Relaxed structures from a DFT study of O2 adsorbed on Ni(111)

They can include metastable forms and reference structures, such as a clean host or a free molecule. Learned potentials proposed many of the starting structures, and made any amorphous part.

A slab (Ni64O2, net moment 39.8 μB), relaxed in rev-vdW-DF2 with the first 32 atoms held:
66
Lattice="9.8909 0 0 -4.9455 8.5658 0 0 0 20" pbc="T T F"
Ni 0 0 6
Ni 2.473 0 6
Ni 4.946 0 6
Ni 7.418 0 6
Ni -1.236 2.141 6
Ni 1.236 2.141 6
Ni 3.709 2.141 6
Ni 6.182 2.141 6
Ni -2.473 4.283 6
Ni 0 4.283 6
Ni 2.473 4.283 6
Ni 4.946 4.283 6
Ni -3.709 6.424 6
Ni -1.236 6.424 6
Ni 1.236 6.424 6
Ni 3.709 6.424 6
Ni 0 1.428 8.019
Ni 2.473 1.428 8.019
Ni 4.946 1.428 8.019
Ni 7.418 1.428 8.019
Ni -1.236 3.569 8.019
Ni 1.236 3.569 8.019
Ni 3.709 3.569 8.019
Ni 6.182 3.569 8.019
Ni -2.473 5.71 8.019
Ni 0 5.71 8.019
Ni 2.473 5.71 8.019
Ni 4.946 5.71 8.019
Ni -3.709 7.852 8.019
Ni -1.236 7.852 8.019
Ni 1.236 7.852 8.019
Ni 3.709 7.852 8.019
Ni 1.236 0.715 10.025
Ni 3.713 0.716 10.03
Ni 6.191 0.716 10.026
Ni 8.659 0.726 10.044
Ni -0.004 2.856 10.047
Ni 2.472 2.857 10.029
Ni 4.954 2.857 10.029
Ni 7.43 2.857 10.047
Ni -1.233 4.992 10.038
Ni 3.712 4.994 10.027
Ni -2.473 7.138 10.023
Ni 0.007 7.138 10.023
Ni 2.477 7.134 10.021
Ni 4.947 7.133 10.021
Ni 1.222 4.982 10.057
Ni 6.202 4.984 10.056
Ni 2.478 0.013 12.025
Ni 4.952 0.012 12.026
Ni 1.269 2.133 12.018
Ni 3.714 2.148 12.028
Ni 6.16 2.137 12.017
Ni 2.479 4.286 12.024
Ni 4.946 4.288 12.024
Ni -3.716 6.442 12.021
Ni 1.249 6.44 12.021
Ni 3.712 6.42 12.023
Ni -1.233 6.496 12.003
Ni -4.932 8.542 12.016
Ni 2.469 8.543 12.015
Ni 8.661 2.07 12.111
Ni -2.475 4.334 12.121
Ni 0.01 4.328 12.124
O -1.236 4.116 13.562
O -1.248 2.678 13.819

A slab (Ni64O2, net moment 39.8 μB), relaxed in rev-vdW-DF2 with the first 32 atoms held:
66
Lattice="9.8909 0 0 -4.9455 8.5658 0 0 0 20" pbc="T T F"
Ni 0 0 6
Ni 2.473 0 6
Ni 4.946 0 6
Ni 7.418 0 6
Ni -1.236 2.141 6
Ni 1.236 2.141 6
Ni 3.709 2.141 6
Ni 6.182 2.141 6
Ni -2.473 4.283 6
Ni 0 4.283 6
Ni 2.473 4.283 6
Ni 4.946 4.283 6
Ni -3.709 6.424 6
Ni -1.236 6.424 6
Ni 1.236 6.424 6
Ni 3.709 6.424 6
Ni 0 1.428 8.019
Ni 2.473 1.428 8.019
Ni 4.946 1.428 8.019
Ni 7.418 1.428 8.019
Ni -1.236 3.569 8.019
Ni 1.236 3.569 8.019
Ni 3.709 3.569 8.019
Ni 6.182 3.569 8.019
Ni -2.473 5.71 8.019
Ni 0 5.71 8.019
Ni 2.473 5.71 8.019
Ni 4.946 5.71 8.019
Ni -3.709 7.852 8.019
Ni -1.236 7.852 8.019
Ni 1.236 7.852 8.019
Ni 3.709 7.852 8.019
Ni 1.239 0.705 10.025
Ni 3.715 0.712 10.021
Ni 6.185 0.712 10.026
Ni 8.658 0.706 10.029
Ni 2.477 2.849 10.023
Ni 0 2.851 10.03
Ni 7.417 2.855 10.029
Ni -1.238 4.997 10.025
Ni 1.237 4.997 10.023
Ni 3.715 4.996 10.038
Ni 6.179 5 10.047
Ni -2.481 7.128 10.044
Ni 0.005 7.139 10.02
Ni 4.95 7.126 10.047
Ni 4.951 2.875 10.056
Ni 2.494 7.127 10.056
Ni -0.007 0.021 12.016
Ni 2.49 0.015 12.015
Ni 4.951 0 12.023
Ni 1.229 2.13 12.025
Ni 3.702 2.123 12.021
Ni 6.182 2.134 12.024
Ni 8.652 2.134 12.028
Ni 2.412 4.244 12.003
Ni -2.449 4.258 12.017
Ni -0.009 4.272 12.025
Ni -1.209 6.424 12.015
Ni 1.218 6.422 12.021
Ni 2.468 8.563 12.023
Ni 4.912 4.252 12.123
Ni 3.664 6.4 12.119
Ni -3.643 6.455 12.111
O 4.474 5.439 13.56
O 5.713 6.165 13.82

A slab (Ni64O2, net moment 40.1 μB), relaxed in rev-vdW-DF2 with the first 32 atoms held:
66
Lattice="9.8909 0 0 -4.9455 8.5658 0 0 0 20" pbc="T T F"
Ni 0 0 6
Ni 2.473 0 6
Ni 4.946 0 6
Ni 7.418 0 6
Ni -1.236 2.141 6
Ni 1.236 2.141 6
Ni 3.709 2.141 6
Ni 6.182 2.141 6
Ni -2.473 4.283 6
Ni 0 4.283 6
Ni 2.473 4.283 6
Ni 4.946 4.283 6
Ni -3.709 6.424 6
Ni -1.236 6.424 6
Ni 1.236 6.424 6
Ni 3.709 6.424 6
Ni 0 1.428 8.019
Ni 2.473 1.428 8.019
Ni 4.946 1.428 8.019
Ni 7.418 1.428 8.019
Ni -1.236 3.569 8.019
Ni 1.236 3.569 8.019
Ni 3.709 3.569 8.019
Ni 6.182 3.569 8.019
Ni -2.473 5.71 8.019
Ni 0 5.71 8.019
Ni 2.473 5.71 8.019
Ni 4.946 5.71 8.019
Ni -3.709 7.852 8.019
Ni -1.236 7.852 8.019
Ni 1.236 7.852 8.019
Ni 3.709 7.852 8.019
Ni 1.238 0.714 10.024
Ni 3.718 0.714 10.026
Ni 8.655 0.713 10.041
Ni 4.955 2.85 10.022
Ni 2.471 2.856 10.024
Ni -1.232 4.993 10.028
Ni 1.238 4.996 10.027
Ni 3.708 4.998 10.024
Ni 6.186 4.989 10.026
Ni -2.469 7.136 10.029
Ni 0.006 7.137 10.028
Ni 4.946 7.136 10.023
Ni 6.202 0.703 10.051
Ni -0.013 2.842 10.058
Ni 7.438 2.843 10.05
Ni 2.478 7.156 10.058
Ni 1.257 2.144 12.019
Ni 3.701 2.146 12.021
Ni 6.135 2.17 12.008
Ni -2.479 4.305 12.021
Ni 0.006 4.295 12.024
Ni 2.472 4.284 12.025
Ni 4.938 4.288 12.021
Ni -3.702 6.419 12.024
Ni -1.236 6.424 12.027
Ni 1.229 6.414 12.024
Ni 3.717 6.405 12.019
Ni -4.901 8.54 12
Ni -2.464 8.562 12.023
Ni -0.022 8.561 12.02
Ni -1.235 2.154 12.156
Ni 2.464 8.561 12.156
O 7.714 0.462 13.893
O 8.406 1.656 13.893
